Relaxed surfaces of Ti5FeSb3 (P63/mcm)

Miller indices refer to the conventional cell with roughly a = 8.2 Å, c = 5.5 Å. A slab's termination, or an adsorbate's site, needn't be the most stable one. Unless it was free, the lattice is the bulk crystal's, which may come from another functional.

A (10-10) slab (4 Fe, 12 Sb and 20 Ti atoms, net moment 1.2 μB), relaxed in r2SCAN:
36
Lattice="5.4672 0 0 0 8.1707 0 0 0 27.1877" pbc="T T F"
Sb 4.1 1.736 7.136
Sb 1.367 6.435 7.136
Ti 0 4.085 7.882
Ti 2.734 4.085 7.882
Ti 1.367 0.963 8.148
Ti 4.1 7.208 8.148
Fe 0 0 10.035
Fe 2.734 0 10.035
Ti 4.1 2.16 9.994
Ti 1.367 6.011 9.994
Sb 1.367 3.068 10.086
Sb 4.1 5.103 10.086
Ti 1.367 1.062 11.962
Ti 4.1 7.109 11.962
Ti 0 4.085 12.433
Ti 2.734 4.085 12.433
Sb 4.1 1.581 12.749
Sb 1.367 6.59 12.749
Sb 1.367 2.505 14.439
Sb 4.1 5.666 14.439
Ti 0 0 14.755
Ti 2.734 0 14.755
Ti 4.1 3.023 15.226
Ti 1.367 5.148 15.226
Sb 4.1 1.018 17.101
Sb 1.367 7.153 17.101
Ti 1.367 1.926 17.193
Fe 0 4.085 17.153
Fe 2.734 4.085 17.153
Ti 4.1 6.245 17.193
Ti 4.1 3.123 19.04
Ti 1.367 5.048 19.04
Ti 0 0 19.305
Ti 2.734 0 19.305
Sb 1.367 2.35 20.051
Sb 4.1 5.821 20.051

A (11-20) slab (6 Fe, 18 Sb and 30 Ti atoms, net moment 1.2 μB), relaxed in r2SCAN:
54
Lattice="5.4672 0 0 0 14.1521 0 0 0 27.2316" pbc="T T F"
Sb 4.1 2.872 7.807
Sb 4.1 11.28 7.807
Ti 4.1 0 7.919
Sb 4.1 7.076 8.537
Ti 1.367 1.744 8.571
Ti 1.367 12.409 8.571
Ti 2.771 4.652 9.594
Ti 5.43 4.652 9.594
Ti 2.771 9.5 9.594
Ti 5.43 9.5 9.594
Fe 0.023 0 9.754
Fe 2.711 0 9.754
Sb 1.367 7.076 10.116
Ti 4.1 1.98 10.545
Ti 4.1 12.172 10.545
Sb 1.367 2.738 11.124
Sb 1.367 11.414 11.124
Ti 4.1 7.076 11.424
Ti 1.367 0 11.834
Sb 4.1 4.413 12.126
Sb 4.1 9.739 12.126
Ti 1.367 5.342 12.391
Ti 1.367 8.81 12.391
Sb 4.1 0 12.554
Ti 0 2.347 13.616
Ti 2.734 2.347 13.616
Fe 0 7.076 13.616
Fe 2.734 7.076 13.616
Ti 0 11.805 13.616
Ti 2.734 11.805 13.616
Sb 1.367 0 14.677
Ti 4.1 5.342 14.841
Ti 4.1 8.81 14.841
Sb 1.367 4.413 15.106
Sb 1.367 9.739 15.106
Ti 4.1 0 15.397
Ti 1.367 7.076 15.808
Sb 4.1 2.738 16.108
Sb 4.1 11.414 16.108
Ti 1.367 1.98 16.687
Ti 1.367 12.172 16.687
Sb 4.1 7.076 17.116
Fe 2.756 0 17.478
Fe 5.444 0 17.478
Ti 0.037 4.652 17.638
Ti 2.697 4.652 17.638
Ti 0.037 9.5 17.638
Ti 2.697 9.5 17.638
Ti 4.1 1.744 18.66
Sb 1.367 7.076 18.694
Ti 4.1 12.409 18.66
Ti 1.367 0 19.312
Sb 1.367 2.872 19.425
Sb 1.367 11.28 19.425

A (0001) slab (8 Fe, 24 Sb and 40 Ti atoms, net moment 13.8 μB), relaxed in r2SCAN:
72
Lattice="8.1707 0 0 0 14.1521 0 0 0 25.6344" pbc="T T F"
Ti 0.014 4.702 7.544
Ti 4.037 11.826 7.542
Fe 0.129 14.016 7.682
Sb 2.432 9.74 8.332
Sb 3.079 0.077 8.445
Sb 6.447 2.803 8.428
Sb 2.565 4.303 8.448
Sb 6.598 11.352 8.395
Sb 7.317 7.148 8.458
Ti 6.069 0.002 8.9
Ti 5.041 8.802 8.918
Ti 1.128 12.178 8.867
Ti 0.914 1.903 8.968
Ti 2.168 7.036 9.015
Ti 5.078 5.495 9.07
Ti 4.055 2.358 9.993
Ti 8.152 9.455 10.044
Ti 8.163 4.762 10.106
Ti 4.039 11.77 10.117
Fe 0.028 13.992 10.171
Fe 4.088 7.229 10.372
Ti 2.801 9.133 11.221
Ti 6.87 12.154 11.276
Sb 5.008 0.032 11.443
Ti 2.194 0.177 11.399
Sb 5.691 4.22 11.448
Ti 7.205 1.783 11.481
Sb 1.621 2.85 11.456
Ti 3.095 5.297 11.505
Ti 6.261 6.917 11.456
Sb 0.923 7.091 11.483
Sb 5.578 9.649 11.494
Sb 1.456 11.609 11.543
Fe 0.032 13.876 12.735
Ti 4.081 2.339 12.799
Ti 0.004 4.737 12.835
Ti 8.162 9.448 12.825
Ti 4.094 11.78 12.809
Fe 4.053 7.352 12.9
Ti 0.99 1.779 14.13
Sb 2.629 9.619 14.091
Sb 6.678 11.579 14.14
Ti 5.995 0.159 14.178
Sb 6.565 2.856 14.186
Sb 2.465 4.226 14.178
Ti 5.051 5.293 14.153
Ti 1.891 6.899 14.236
Sb 7.248 7.044 14.191
Sb 3.163 14.138 14.152
Ti 5.386 9.074 14.359
Ti 1.285 12.095 14.414
Fe 8.168 13.999 15.263
Ti 4.093 2.314 15.528
Fe 4.058 7.237 15.464
Ti 0.047 9.458 15.518
Ti 0.03 4.718 15.642
Ti 4.104 11.773 15.59
Ti 1.917 0.04 16.619
Ti 7.178 1.581 16.564
Ti 3.171 5.174 16.666
Ti 6.187 7.074 16.735
Ti 7.215 12.426 16.717
Ti 2.958 9.05 16.767
Sb 1.521 2.773 17.186
Sb 5.809 4.273 17.206
Sb 1.006 6.999 17.189
Sb 5.658 9.876 17.24
Sb 4.939 14.08 17.176
Sb 1.654 11.489 17.303
Fe 3.957 7.212 17.952
Ti 4.071 2.374 18.09
Ti 0.048 9.402 18.093
